Relaxed point defects in WSe4HfCl2 (C2)

Each is one defect in a periodic cell, named by the atoms that it adds and removes. Nearby atoms may have rearranged, and its site needn't be the most stable one. Unless it was free, the lattice is the bulk crystal's, which may come from another functional.

One interstitial Hf atom (Cl24Hf13Se48W12, charge +2), loosely relaxed in r2SCAN+rVV10:
97
Lattice="-9.8027 -5.8771 0.0111 -9.8027 5.8771 0.0111 2.5949 0 -19.7535" pbc="T T T"
W -7.201 -5.808 -19.74
W -2.303 -2.873 -19.743
W -0.68 0.074 -19.746
W -8.843 3.014 -19.737
Se -10.468 -3.856 -18.081
Se -7.207 -3.854 -18.09
Se -15.371 -0.919 -18.079
Se -12.111 -0.92 -18.089
Se -8.836 -0.919 -18.096
Se -5.576 -0.923 -18.102
Se -2.307 -0.919 -18.095
Se -13.743 2.025 -18.076
Se -10.472 2.016 -18.084
Se -7.208 2.017 -18.084
Se -3.939 2.028 -18.095
Se -8.845 4.958 -18.086
Se -3.98 -0.052 -15.051
Se -10.432 -0.054 -15.028
Se -17.04 -0.013 -14.985
Cl -11.727 -3.398 -14.354
Cl -5.2 -3.416 -14.397
Cl -8.433 -2.596 -14.391
Cl -8.451 2.543 -14.396
Cl -11.722 3.312 -14.435
Cl -5.231 3.283 -14.354
Se -12.451 -0.056 -13.743
Se -5.926 -0.046 -13.726
Se 0.625 0.003 -13.702
Hf -3.962 -1.78 -12.951
Hf -3.959 1.634 -12.954
Hf -7.23 -4.169 -12.883
Hf -10.492 -1.723 -12.91
Hf -10.525 1.679 -12.931
Hf -7.293 4.176 -12.906
Se -14.915 -0.082 -12.209
Se -8.539 -0.019 -12.2
Se -2.012 -0.042 -12.122
Cl -12.562 2.489 -11.465
Cl -9.317 3.301 -11.453
Cl -9.3 -3.366 -11.425
Cl -12.694 -2.561 -11.372
Cl -6.009 -2.594 -11.424
Cl -6.067 2.528 -11.31
Se -3.942 -0.068 -10.811
Se -10.491 -0.042 -10.767
Se -17.268 -0.06 -10.619
Hf -15.044 -1.297 -9.845
Se -12.812 -0.066 -9.107
Se 0.025 -0.041 -8.971
Se -6.536 -0.07 -8.938
Cl -4.406 2.524 -8.434
Cl -7.571 3.321 -8.365
Cl -7.718 -3.393 -8.264
Cl -10.96 -2.577 -8.278
Cl -4.471 -2.598 -8.327
Cl -10.977 2.511 -8.311
Se -8.464 -0.041 -7.625
Se -1.938 -0.019 -7.552
Se -15.181 -0.083 -7.492
Hf -13.055 1.7 -6.86
Hf -9.755 -4.198 -6.796
Hf -6.515 -1.781 -6.796
Hf -12.988 -1.699 -6.825
Hf -6.514 1.631 -6.793
Hf -9.793 4.152 -6.818
Se -17.638 -0.06 -5.959
Se -11.103 0.003 -6.044
Se -4.548 -0.05 -6.026
Cl -8.552 2.474 -5.384
Cl -5.245 3.275 -5.388
Cl -5.278 -3.414 -5.349
Cl -11.831 -3.336 -5.337
Cl -8.559 -2.561 -5.297
Cl -11.852 3.277 -5.35
Se -6.49 -0.054 -4.693
Se -0.065 -0.056 -4.714
Se -13.043 -0.012 -4.737
Se -6.536 -3.852 -1.653
Se -3.268 2.017 -1.656
Se -9.808 -3.861 -1.644
Se -14.711 -0.919 -1.639
Se -11.435 -0.919 -1.642
Se -8.17 -0.918 -1.646
Se -4.901 -0.923 -1.638
Se -1.641 -0.919 -1.642
Se -13.072 2.023 -1.638
Se -9.811 2.022 -1.648
Se -6.538 2.028 -1.645
Se -8.169 4.958 -1.64
W -14.692 -2.87 0.015
W -11.436 -2.863 0.009
W -8.174 -2.872 0.004
W -16.338 0.089 0.018
W -13.078 0.069 0.012
W -9.797 0.074 0.007
W -6.536 0.081 0.007
W -8.182 3.008 0.01

One interstitial Hf atom (Cl24Hf13Se48W12, charge +4), relaxed in r2SCAN+rVV10:
97
Lattice="-9.8027 -5.8771 0.0111 -9.8027 5.8771 0.0111 2.5949 0 -19.7535" pbc="T T T"
W -11.957 -3.006 -19.716
W -16.91 -0.018 -19.729
W -13.599 -0.025 -19.69
W -5.447 2.881 -19.704
Se -10.306 -3.994 -18.077
Se -7.079 -3.936 -18.103
Se -5.451 -1.071 -18.122
Se -2.163 -1.059 -18.102
Se -11.851 -1.015 -18.095
Se -8.668 -1.026 -18.092
Se -3.798 1.815 -18.072
Se -13.603 1.943 -18.08
Se -10.322 1.929 -18.089
Se -7.097 1.88 -18.078
Se -8.744 4.833 -18.104
Se -15.312 -0.989 -18.045
Hf -13.547 -1.943 -16.393
Se -4.195 -0.047 -15.155
Se -17.347 0.1 -15.117
Se -13.33 0.151 -14.96
Cl -12.034 -3.241 -14.755
Cl -5.552 3.196 -14.83
Se -10.965 0.087 -14.74
Cl -5.536 -3.19 -14.567
Cl -8.76 -2.449 -14.458
Cl -11.999 3.309 -14.456
Cl -8.765 2.627 -14.442
Se -6.182 0.025 -13.916
Se 0.337 0.121 -13.801
Hf -4.238 1.663 -13.075
Hf -7.426 -4.088 -12.995
Hf -4.237 -1.694 -13.008
Hf -7.532 4.301 -12.994
Hf -10.605 -1.754 -12.823
Hf -10.7 1.962 -12.798
Se -15.242 0.033 -12.374
Se -2.249 0.065 -12.276
Se -8.805 0.099 -12.176
Cl -12.839 -2.337 -11.811
Cl -6.236 2.58 -11.706
Cl -6.234 -2.463 -11.527
Cl -12.825 2.514 -11.528
Cl -9.446 -3.323 -11.398
Cl -9.457 3.487 -11.386
Se -17.073 0.067 -10.888
Se -10.808 0.057 -10.891
Se -4.181 0.083 -10.923
Se -12.955 -0.012 -8.794
Se -6.45 0.002 -8.82
Se 0.09 0.004 -8.813
Cl -7.623 -3.356 -8.164
Cl -10.89 -2.535 -8.157
Cl -4.353 -2.528 -8.177
Cl -10.892 2.524 -8.16
Cl -4.355 2.528 -8.181
Cl -7.622 3.35 -8.176
Se -14.888 -0.006 -7.478
Se -8.361 -0.004 -7.476
Se -1.814 -0.004 -7.464
Hf -9.663 -4.155 -6.669
Hf -12.937 -1.749 -6.668
Hf -6.403 -1.73 -6.686
Hf -12.94 1.733 -6.673
Hf -6.405 1.726 -6.691
Hf -9.66 4.144 -6.678
Se -17.523 -0.004 -5.878
Se -11.01 -0.005 -5.866
Se -4.466 -0.001 -5.896
Cl -11.71 -3.354 -5.166
Cl -5.18 -3.349 -5.191
Cl -8.45 -2.531 -5.177
Cl -8.444 2.521 -5.187
Cl -11.717 3.339 -5.17
Cl -5.184 3.339 -5.188
Se -12.95 -0.014 -4.571
Se -6.392 -0.007 -4.577
Se 0.163 -0.023 -4.57
Se -9.683 -3.972 -1.661
Se -4.764 -1.05 -1.672
Se -11.288 -1.031 -1.671
Se -8.033 -1.046 -1.674
Se -1.504 -1.026 -1.668
Se -12.923 1.916 -1.663
Se -9.645 1.92 -1.65
Se -3.149 1.912 -1.664
Se -14.572 -1.038 -1.6
Se -16.198 1.863 -1.648
Se -6.405 1.913 -1.617
Se -8.024 4.839 -1.595
W -11.306 -2.968 0.002
W -8.032 -2.994 -0.017
W -6.398 -0.086 -0.007
W -12.882 -0.012 -0.003
W -9.659 -0.044 -0.007
W -3.142 -0.043 -0.008
W -14.562 2.886 0.004
W -11.294 2.899 0.002

One interstitial Hf atom (Cl24Hf13Se48W12, charge -2), loosely relaxed in r2SCAN+rVV10:
97
Lattice="-9.8027 -5.8771 0.0111 -9.8027 5.8771 0.0111 2.5949 0 -19.7535" pbc="T T T"
Se -10.473 -3.871 -18.079
Se -7.206 -3.87 -18.085
Se -15.368 -0.936 -18.086
Se -12.113 -0.936 -18.088
Se -8.836 -0.933 -18.088
Se -5.577 -0.935 -18.089
Se -2.303 -0.931 -18.093
Se -13.74 2.007 -18.074
Se -10.472 2.012 -18.085
Se -7.203 2.01 -18.084
Se -3.938 2.008 -18.09
Se -8.841 4.944 -18.086
Se -10.47 -0.018 -15.06
Se -16.85 -0.021 -15.049
Se -3.965 -0.045 -15.022
Cl -8.408 2.505 -14.456
Cl -5.103 -3.306 -14.358
Cl -8.391 -2.542 -14.406
Cl -5.124 3.227 -14.384
Cl -11.677 3.335 -14.406
Cl -11.688 -3.372 -14.337
Se 0.698 -0.002 -13.821
Se -5.893 -0.054 -13.694
Se -12.435 -0.04 -13.749
Hf -10.433 -1.705 -12.96
Hf -7.155 4.148 -12.958
Hf -7.12 -4.223 -12.938
Hf -10.471 1.707 -12.944
Hf -3.878 -1.621 -12.802
Hf -3.933 1.533 -12.818
Se -14.988 -0.053 -12.184
Se -8.501 -0.001 -12.173
Se -1.726 -0.024 -12.238
Cl -9.241 3.326 -11.51
Cl -9.296 -3.351 -11.449
Cl -5.99 -2.585 -11.422
Cl -12.492 2.497 -11.434
Cl -6.012 2.509 -11.444
Cl -12.536 -2.624 -11.3
Se -16.959 -0.027 -10.765
Se -10.452 -0.024 -10.822
Se -4.205 -0.042 -10.543
Hf -1.963 1.13 -9.881
Se 0.272 -0.045 -9.21
Se -6.583 -0.022 -8.967
Se -13.098 -0.022 -8.907
Cl -11.013 -2.622 -8.434
Cl -7.731 -3.363 -8.3
Cl -11.055 2.501 -8.296
Cl -4.46 2.535 -8.286
Cl -7.754 3.295 -8.319
Cl -4.502 -2.547 -8.232
Se -15.047 0.007 -7.553
Se -8.556 -0.047 -7.55
Se -2.212 -0.016 -7.522
Hf -9.81 -4.34 -6.927
Hf -9.865 4.261 -6.941
Hf -13.118 -1.7 -6.767
Hf -6.588 -1.723 -6.785
Hf -13.075 1.712 -6.786
Hf -6.621 1.66 -6.804
Se -17.652 -0.049 -6.036
Se -11.112 -0.036 -5.984
Se -4.638 0.003 -5.931
Cl -11.858 -3.367 -5.395
Cl -8.62 -2.645 -5.362
Cl -8.641 2.576 -5.384
Cl -5.334 -3.365 -5.285
Cl -11.87 3.342 -5.327
Cl -5.353 3.341 -5.329
Se -13.074 -0.012 -4.669
Se -6.694 -0.017 -4.681
Se 0.024 -0.04 -4.733
Se -6.54 -3.867 -1.654
Se -4.902 -0.933 -1.652
Se -1.637 -0.931 -1.656
Se -9.805 2.007 -1.653
Se -6.537 2.007 -1.653
Se -3.269 2.006 -1.659
Se -9.805 -3.869 -1.648
Se -14.709 -0.933 -1.638
Se -11.432 -0.936 -1.639
Se -8.177 -0.936 -1.641
Se -13.073 2.012 -1.641
Se -8.166 4.942 -1.649
W -9.801 -5.817 0.009
W -14.703 -2.883 0.014
W -11.437 -2.883 0.013
W -8.17 -2.882 0.01
W -4.904 -2.878 0.005
W -16.338 0.064 0.015
W -13.07 0.061 0.014
W -9.802 0.063 0.012
W -6.536 0.06 0.007
W -3.267 0.062 0.002
W -11.434 2.999 0.01
W -8.167 2.995 0.006

One interstitial Hf atom (Cl24Hf13Se48W12, charge -4), loosely relaxed in r2SCAN+rVV10:
97
Lattice="-9.8027 -5.8771 0.0111 -9.8027 5.8771 0.0111 2.5949 0 -19.7535" pbc="T T T"
W -8.847 -2.996 -19.731
W -5.573 -2.998 -19.733
Se -10.477 -3.998 -18.071
Se -7.207 -3.982 -18.085
Se -15.371 -1.057 -18.083
Se -12.113 -1.058 -18.088
Se -5.571 -1.051 -18.079
Se -2.297 -1.062 -18.109
Se -8.841 -1.043 -18.085
Se -13.73 1.885 -18.077
Se -10.469 1.903 -18.102
Se -7.204 1.889 -18.087
Se -3.94 1.891 -18.095
Se -8.842 4.82 -18.09
Se -3.698 0.009 -15.285
Se -17.002 0.081 -15.243
Se -10.573 0.063 -15.219
Cl -5.214 -3.324 -14.67
Cl -8.479 -2.489 -14.691
Cl -8.567 2.595 -14.63
Cl -11.773 3.24 -14.598
Cl -5.231 3.357 -14.578
Cl -11.761 -3.157 -14.394
Se -6.124 0.01 -14.024
Se 0.191 0.105 -13.94
Se -12.463 -0.005 -13.844
Hf -3.994 1.589 -13.267
Hf -7.401 -4.161 -13.18
Hf -4.009 -1.666 -13.244
Hf -7.559 4.389 -13.234
Hf -10.312 -1.523 -13.064
Hf -10.518 1.693 -13.004
Se -8.282 0.054 -12.462
Se -15.257 -0.009 -12.362
Se -1.858 0.052 -12.391
Cl -6.485 2.495 -11.846
Cl -6.116 -2.569 -11.746
Cl -9.388 -3.303 -11.63
Cl -12.673 2.598 -11.65
Cl -9.477 3.455 -11.623
Cl -13.228 -2.679 -11.205
Se -4.269 -0.033 -11.084
Se -10.72 -0.045 -10.971
Se -17.154 0.054 -10.954
Hf -5.237 1.924 -9.872
Se 0.244 -0.04 -8.771
Se -12.929 0.057 -8.765
Se -6.208 -0.03 -8.658
Cl -7.049 3.202 -8.526
Cl -7.607 -3.272 -8.081
Cl -10.805 -2.418 -8.107
Cl -10.892 2.58 -8.1
Cl -4.36 -2.564 -7.995
Cl -3.996 2.498 -7.892
Se -14.824 -0.003 -7.356
Se -8.617 0.058 -7.35
Se -2.194 0.059 -7.278
Hf -9.761 -4.179 -6.727
Hf -9.966 4.36 -6.667
Hf -12.877 1.721 -6.55
Hf -6.468 -1.661 -6.497
Hf -12.721 -1.483 -6.495
Hf -6.479 1.595 -6.478
Se -17.617 0.001 -5.877
Se -10.667 0.111 -5.802
Se -4.352 0.015 -5.716
Cl -8.516 2.726 -5.339
Cl -5.242 3.362 -5.162
Cl -11.711 -3.277 -5.1
Cl -5.262 -3.319 -5.071
Cl -8.507 -2.631 -5.132
Cl -11.799 3.394 -5.039
Se -6.778 0.015 -4.458
Se -13.078 0.087 -4.475
Se 0.098 0.068 -4.522
Se -6.546 -3.993 -1.655
Se -4.903 -1.051 -1.664
Se -1.633 -1.043 -1.658
Se -9.8 1.879 -1.66
Se -3.27 1.889 -1.656
Se -9.808 -3.974 -1.629
Se -14.709 -1.057 -1.638
Se -11.435 -1.057 -1.641
Se -8.178 -1.062 -1.634
Se -13.07 1.896 -1.646
Se -6.534 1.891 -1.648
Se -8.164 4.819 -1.644
W -16.337 -0.061 0.016
W -13.071 -0.056 0.009
W -9.802 -0.06 0.013
W -6.535 -0.061 0.005
W -3.268 -0.06 -0.002
W -14.704 2.879 0.002
W -11.429 2.881 -0.001
W -8.169 2.874 0.005
W -4.9 2.874 0.006
W -9.801 5.821 0.013

One interstitial Hf atom (Cl24Hf13Se48W12, charge +1, atomic moments summing to 0.7 μB), loosely relaxed in r2SCAN+rVV10:
97
Lattice="-9.8027 -5.8771 0.0111 -9.8027 5.8771 0.0111 2.5949 0 -19.7535" pbc="T T T"
W -2.307 -2.869 -19.745
W -0.675 0.079 -19.746
W -8.842 3.011 -19.738
Se -10.471 -3.852 -18.08
Se -7.206 -3.853 -18.09
Se -15.372 -0.916 -18.079
Se -12.11 -0.918 -18.088
Se -8.835 -0.919 -18.097
Se -5.579 -0.921 -18.101
Se -2.304 -0.917 -18.095
Se -13.743 2.023 -18.076
Se -10.473 2.019 -18.083
Se -7.206 2.019 -18.084
Se -3.938 2.027 -18.095
Se -8.844 4.957 -18.085
Se -3.969 -0.054 -15.052
Se -10.4 -0.057 -15.038
Se -17.033 -0.012 -14.977
Cl -11.713 -3.405 -14.353
Cl -5.19 -3.416 -14.39
Cl -8.413 -2.608 -14.376
Cl -8.436 2.545 -14.395
Cl -11.708 3.316 -14.433
Cl -5.224 3.275 -14.358
Se -12.439 -0.064 -13.781
Se -5.923 -0.047 -13.736
Se 0.633 0.002 -13.692
Hf -3.953 -1.776 -12.951
Hf -3.951 1.632 -12.955
Hf -7.212 -4.187 -12.854
Hf -10.471 -1.716 -12.919
Hf -10.509 1.662 -12.941
Hf -7.282 4.179 -12.897
Se -14.893 -0.086 -12.23
Se -8.518 -0.018 -12.193
Se -2.005 -0.043 -12.117
Cl -12.558 2.478 -11.477
Cl -9.313 3.295 -11.457
Cl -9.294 -3.363 -11.42
Cl -12.686 -2.558 -11.383
Cl -6 -2.587 -11.417
Cl -6.055 2.537 -11.305
Se -3.945 -0.065 -10.814
Se -10.476 -0.045 -10.766
Se -17.285 -0.061 -10.602
Hf -15.047 -1.258 -9.851
Se -12.8 -0.065 -9.119
Se 0.002 -0.044 -8.975
Se -6.531 -0.067 -8.931
Cl -4.419 2.535 -8.438
Cl -7.58 3.324 -8.355
Cl -7.723 -3.401 -8.253
Cl -10.966 -2.582 -8.273
Cl -4.479 -2.589 -8.328
Cl -10.985 2.513 -8.313
Se -8.47 -0.042 -7.628
Se -1.961 -0.018 -7.554
Se -15.197 -0.086 -7.477
Hf -13.071 1.686 -6.882
Hf -9.773 -4.215 -6.788
Hf -6.524 -1.776 -6.793
Hf -12.999 -1.697 -6.833
Hf -6.523 1.63 -6.791
Hf -9.813 4.161 -6.812
Se -11.11 0.002 -6.051
Se -4.552 -0.049 -6.009
Se -17.648 -0.065 -5.931
Cl -5.288 -3.414 -5.352
Cl -8.568 2.47 -5.385
Cl -11.869 3.268 -5.359
Cl -5.251 3.271 -5.384
Cl -11.845 -3.333 -5.337
Cl -8.574 -2.559 -5.299
Se -6.506 -0.054 -4.692
Se -0.088 -0.058 -4.705
Se -13.048 -0.012 -4.742
Se -6.537 -3.854 -1.654
Se -3.27 2.019 -1.657
Se -9.806 -3.858 -1.646
Se -14.71 -0.917 -1.64
Se -11.435 -0.92 -1.644
Se -8.172 -0.917 -1.646
Se -4.898 -0.921 -1.64
Se -1.642 -0.919 -1.643
Se -13.073 2.025 -1.64
Se -9.809 2.025 -1.65
Se -6.539 2.027 -1.647
Se -8.17 4.959 -1.643
W -9.802 -5.804 0.012
W -14.699 -2.866 0.014
W -11.437 -2.866 0.008
W -8.169 -2.869 0.004
W -16.339 0.082 0.017
W -13.073 0.074 0.012
W -9.802 0.079 0.005
W -6.536 0.078 0.006
W -8.176 3.012 0.009

One interstitial Hf atom (Cl24Hf13Se48W12, charge +3, atomic moments summing to 0.7 μB), relaxed in r2SCAN+rVV10:
97
Lattice="-9.8027 -5.8771 0.0111 -9.8027 5.8771 0.0111 2.5949 0 -19.7535" pbc="T T T"
W -13.629 -0.04 -19.715
Se -10.348 -4 -18.095
Se -7.104 -3.957 -18.111
Se -15.323 -1.061 -18.099
Se -11.921 -1.063 -18.11
Se -5.474 -1.07 -18.128
Se -2.197 -1.058 -18.109
Se -8.704 -1.04 -18.098
Se -13.634 1.922 -18.093
Se -10.352 1.913 -18.093
Se -7.112 1.873 -18.1
Se -3.828 1.865 -18.103
Se -8.763 4.825 -18.112
Hf -13.622 -1.828 -16.227
Se -4.183 -0.015 -15.131
Se -17.255 0.088 -15.105
Se -13.511 0.226 -14.987
Cl -5.584 3.141 -14.756
Cl -12.035 -3.192 -14.729
Se -10.898 0.105 -14.694
Cl -5.528 -3.12 -14.558
Cl -8.704 -2.425 -14.445
Cl -8.709 2.619 -14.412
Cl -11.95 3.329 -14.435
Se -6.129 0.034 -13.831
Se 0.396 0.128 -13.821
Hf -7.386 -4.079 -12.993
Hf -4.177 -1.685 -12.989
Hf -4.181 1.684 -13.029
Hf -7.488 4.305 -12.973
Hf -10.529 -1.672 -12.825
Hf -10.633 1.921 -12.802
Se -15.196 0.045 -12.381
Se -2.19 0.077 -12.267
Se -8.711 0.117 -12.046
Cl -12.768 -2.312 -11.789
Cl -6.172 2.607 -11.642
Cl -6.172 -2.472 -11.504
Cl -12.774 2.497 -11.534
Cl -9.404 -3.329 -11.418
Cl -9.422 3.507 -11.384
Se -17.027 0.082 -10.881
Se -4.101 0.081 -10.888
Se -10.733 0.076 -10.832
Se -12.991 -0.013 -8.806
Se -6.444 -0.001 -8.827
Se 0.089 0.002 -8.826
Cl -7.627 -3.357 -8.174
Cl -10.899 -2.536 -8.171
Cl -4.358 -2.536 -8.184
Cl -10.899 2.52 -8.169
Cl -4.362 2.528 -8.185
Cl -7.625 3.346 -8.183
Se -14.905 -0.008 -7.464
Se -8.361 -0.007 -7.491
Se -1.822 -0.007 -7.483
Hf -9.671 -4.159 -6.684
Hf -12.943 -1.741 -6.678
Hf -6.404 -1.733 -6.698
Hf -12.946 1.72 -6.681
Hf -6.406 1.721 -6.699
Hf -9.668 4.145 -6.691
Se -17.531 -0.006 -5.883
Se -11.007 -0.008 -5.883
Se -4.464 -0.005 -5.904
Cl -11.714 -3.354 -5.183
Cl -5.181 -3.348 -5.196
Cl -8.453 -2.535 -5.192
Cl -8.447 2.52 -5.199
Cl -11.72 3.336 -5.186
Cl -5.185 3.332 -5.192
Se -12.94 -0.016 -4.575
Se -6.395 -0.015 -4.592
Se 0.146 -0.022 -4.589
Se -9.707 -3.979 -1.667
Se -8.061 -1.055 -1.676
Se -4.793 -1.063 -1.673
Se -11.322 -1.045 -1.67
Se -1.533 -1.039 -1.677
Se -16.226 1.863 -1.658
Se -12.958 1.902 -1.661
Se -9.696 1.892 -1.679
Se -6.428 1.891 -1.657
Se -3.164 1.891 -1.683
Se -14.596 -1.041 -1.622
Se -8.056 4.833 -1.626
W -11.334 -2.983 -0.005
W -8.059 -3.004 -0.022
W -9.691 -0.056 -0.015
W -6.426 -0.079 -0.017
W -3.169 -0.055 -0.017
W -19.529 -0.033 0.009
W -12.923 -0.031 -0.003
W -14.594 2.876 0.001
W -11.322 2.886 -0.008
W -8.076 2.855 -0.008
W -4.776 2.858 -0.013

One interstitial Hf atom (Cl24Hf13Se48W12, charge -1, atomic moments summing to 0.7 μB), relaxed in r2SCAN+rVV10:
97
Lattice="-9.8027 -5.8771 0.0111 -9.8027 5.8771 0.0111 2.5949 0 -19.7535" pbc="T T T"
Se -10.473 -3.873 -18.082
Se -7.206 -3.872 -18.09
Se -15.367 -0.938 -18.091
Se -12.113 -0.938 -18.091
Se -8.836 -0.934 -18.092
Se -5.578 -0.938 -18.094
Se -2.3 -0.933 -18.099
Se -13.739 2.004 -18.076
Se -10.471 2.011 -18.091
Se -7.202 2.008 -18.087
Se -3.937 2.008 -18.096
Se -8.841 4.942 -18.091
Se -16.836 -0.016 -15.092
Se -10.451 -0.015 -15.105
Se -3.906 -0.052 -15.036
Cl -8.362 -2.528 -14.457
Cl -8.383 2.496 -14.497
Cl -11.666 -3.35 -14.394
Cl -5.061 -3.312 -14.391
Cl -5.092 3.241 -14.43
Cl -11.64 3.337 -14.437
Se 0.708 0.008 -13.874
Se -12.392 -0.038 -13.774
Se -5.846 -0.061 -13.744
Hf -7.102 -4.217 -12.988
Hf -10.389 -1.709 -13.011
Hf -10.431 1.709 -12.986
Hf -7.147 4.153 -13.011
Hf -3.915 1.573 -12.88
Hf -3.845 -1.66 -12.831
Se -1.713 0.003 -12.272
Se -14.975 -0.054 -12.226
Se -8.473 -0.003 -12.181
Cl -9.253 -3.341 -11.481
Cl -5.959 -2.584 -11.463
Cl -12.46 2.493 -11.46
Cl -5.99 2.513 -11.504
Cl -9.216 3.328 -11.541
Cl -12.499 -2.641 -11.314
Se -10.406 -0.023 -10.864
Se -16.913 -0.027 -10.812
Se -4.21 -0.023 -10.592
Hf -1.966 1.085 -9.88
Se 0.274 -0.023 -9.159
Se -13.143 -0.022 -8.865
Se -6.632 -0.025 -8.916
Cl -11.049 -2.64 -8.418
Cl -11.087 2.495 -8.27
Cl -4.497 2.541 -8.257
Cl -7.786 3.294 -8.277
Cl -7.754 -3.359 -8.238
Cl -4.528 -2.547 -8.2
Se -8.57 -0.051 -7.504
Se -15.074 0.001 -7.546
Se -2.226 0.007 -7.484
Hf -9.829 -4.301 -6.863
Hf -9.899 4.219 -6.91
Hf -6.641 1.663 -6.752
Hf -13.16 -1.706 -6.718
Hf -6.596 -1.721 -6.729
Hf -13.115 1.712 -6.743
Se -17.7 -0.058 -5.986
Se -11.155 -0.036 -5.957
Se -4.648 0.011 -5.878
Cl -11.881 -3.347 -5.337
Cl -8.652 -2.633 -5.311
Cl -8.683 2.567 -5.349
Cl -11.906 3.34 -5.294
Cl -5.382 3.352 -5.28
Cl -5.36 -3.377 -5.243
Se -0.036 -0.049 -4.718
Se -13.094 -0.012 -4.624
Se -6.709 -0.013 -4.637
Se -6.54 -3.869 -1.652
Se -1.639 -0.932 -1.652
Se -9.805 2.004 -1.652
Se -3.27 2.004 -1.657
Se -9.805 -3.869 -1.644
Se -14.709 -0.934 -1.637
Se -11.432 -0.938 -1.638
Se -8.178 -0.938 -1.638
Se -4.901 -0.936 -1.649
Se -13.074 2.011 -1.638
Se -6.536 2.005 -1.65
Se -8.164 4.939 -1.646
W -9.801 -5.819 0.008
W -14.702 -2.885 0.013
W -11.438 -2.885 0.012
W -8.169 -2.885 0.01
W -4.904 -2.881 0.005
W -16.337 0.062 0.014
W -13.07 0.059 0.012
W -9.803 0.062 0.011
W -6.536 0.058 0.006
W -3.267 0.061 0.001
W -11.432 2.996 0.009
W -8.168 2.992 0.004

One interstitial Hf atom (Cl24Hf13Se48W12, charge -3, atomic moments summing to 0.6 μB), relaxed in r2SCAN+rVV10:
97
Lattice="-9.8027 -5.8771 0.0111 -9.8027 5.8771 0.0111 2.5949 0 -19.7535" pbc="T T T"
W -8.847 -2.977 -19.733
W -5.572 -2.98 -19.739
Se -10.475 -3.977 -18.073
Se -7.206 -3.962 -18.089
Se -15.371 -1.037 -18.083
Se -12.114 -1.039 -18.089
Se -8.842 -1.024 -18.085
Se -5.574 -1.034 -18.087
Se -2.296 -1.039 -18.107
Se -13.734 1.905 -18.076
Se -10.468 1.921 -18.098
Se -7.205 1.908 -18.086
Se -3.939 1.912 -18.096
Se -8.841 4.841 -18.091
Se -3.79 -0.018 -15.269
Se -16.998 0.086 -15.222
Se -10.604 0.053 -15.196
Cl -8.478 -2.482 -14.657
Cl -5.214 -3.333 -14.626
Cl -8.569 2.583 -14.62
Cl -11.785 3.24 -14.584
Cl -5.235 3.342 -14.57
Cl -11.773 -3.18 -14.419
Se -6.048 -0.01 -13.999
Se 0.239 0.101 -13.96
Se -12.48 -0.024 -13.785
Hf -3.99 -1.69 -13.19
Hf -3.975 1.601 -13.227
Hf -7.537 4.373 -13.223
Hf -7.383 -4.161 -13.146
Hf -10.336 -1.555 -13.059
Hf -10.526 1.693 -12.997
Se -1.856 0.041 -12.432
Se -8.354 0.051 -12.44
Se -15.247 -0.02 -12.335
Cl -6.463 2.458 -11.86
Cl -6.106 -2.568 -11.701
Cl -9.393 -3.316 -11.615
Cl -12.647 2.58 -11.605
Cl -9.461 3.447 -11.623
Cl -13.201 -2.671 -11.198
Se -4.23 -0.034 -11.047
Se -17.163 0.035 -10.931
Se -10.659 -0.046 -10.925
Hf -5.238 1.914 -9.871
Se -12.918 0.037 -8.787
Se 0.183 -0.044 -8.819
Se -6.246 -0.033 -8.694
Cl -7.077 3.208 -8.532
Cl -7.632 -3.294 -8.126
Cl -10.819 -2.428 -8.108
Cl -10.886 2.563 -8.116
Cl -4.369 -2.566 -8.04
Cl -4.014 2.459 -7.881
Se -14.834 -0.018 -7.384
Se -8.619 0.044 -7.31
Se -2.123 0.053 -7.302
Hf -9.753 -4.182 -6.735
Hf -9.943 4.325 -6.673
Hf -12.895 1.718 -6.584
Hf -6.486 -1.688 -6.55
Hf -12.742 -1.503 -6.507
Hf -6.5 1.602 -6.513
Se -17.602 -0.022 -5.936
Se -10.715 0.103 -5.782
Se -4.427 -0.008 -5.742
Cl -8.506 2.7 -5.312
Cl -5.24 3.345 -5.171
Cl -11.709 -3.292 -5.111
Cl -5.262 -3.331 -5.115
Cl -8.494 -2.636 -5.147
Cl -11.8 3.397 -5.073
Se -6.689 -0.016 -4.472
Se -13.082 0.088 -4.497
Se 0.128 0.054 -4.547
Se -6.543 -3.973 -1.655
Se -4.9 -1.034 -1.655
Se -1.632 -1.024 -1.657
Se -9.802 1.901 -1.657
Se -3.269 1.908 -1.656
Se -9.809 -3.957 -1.633
Se -14.709 -1.037 -1.636
Se -11.436 -1.037 -1.64
Se -8.179 -1.039 -1.635
Se -13.071 1.915 -1.642
Se -6.535 1.912 -1.646
Se -8.163 4.838 -1.642
W -16.337 -0.04 0.017
W -13.071 -0.037 0.011
W -9.804 -0.039 0.013
W -6.535 -0.041 0.006
W -3.265 -0.039 -0.001
W -14.705 2.897 0.008
W -11.43 2.901 0.002
W -8.17 2.894 0.006
W -4.899 2.894 0.005
W -9.8 5.84 0.012
